Relaxed crystal structures

MnFeAs (P4/nmm), relaxed in PBE:
{"group": "P4/nmm", "origin": 1, "cell": {"a": 3.725, "c": 5.821}, "sites": [["Fe", "2a", 0, 0, 0], ["Mn", "2c", 0, 0.5, 0.3264], ["As", "2c", 0, 0.5, 0.7511]]}
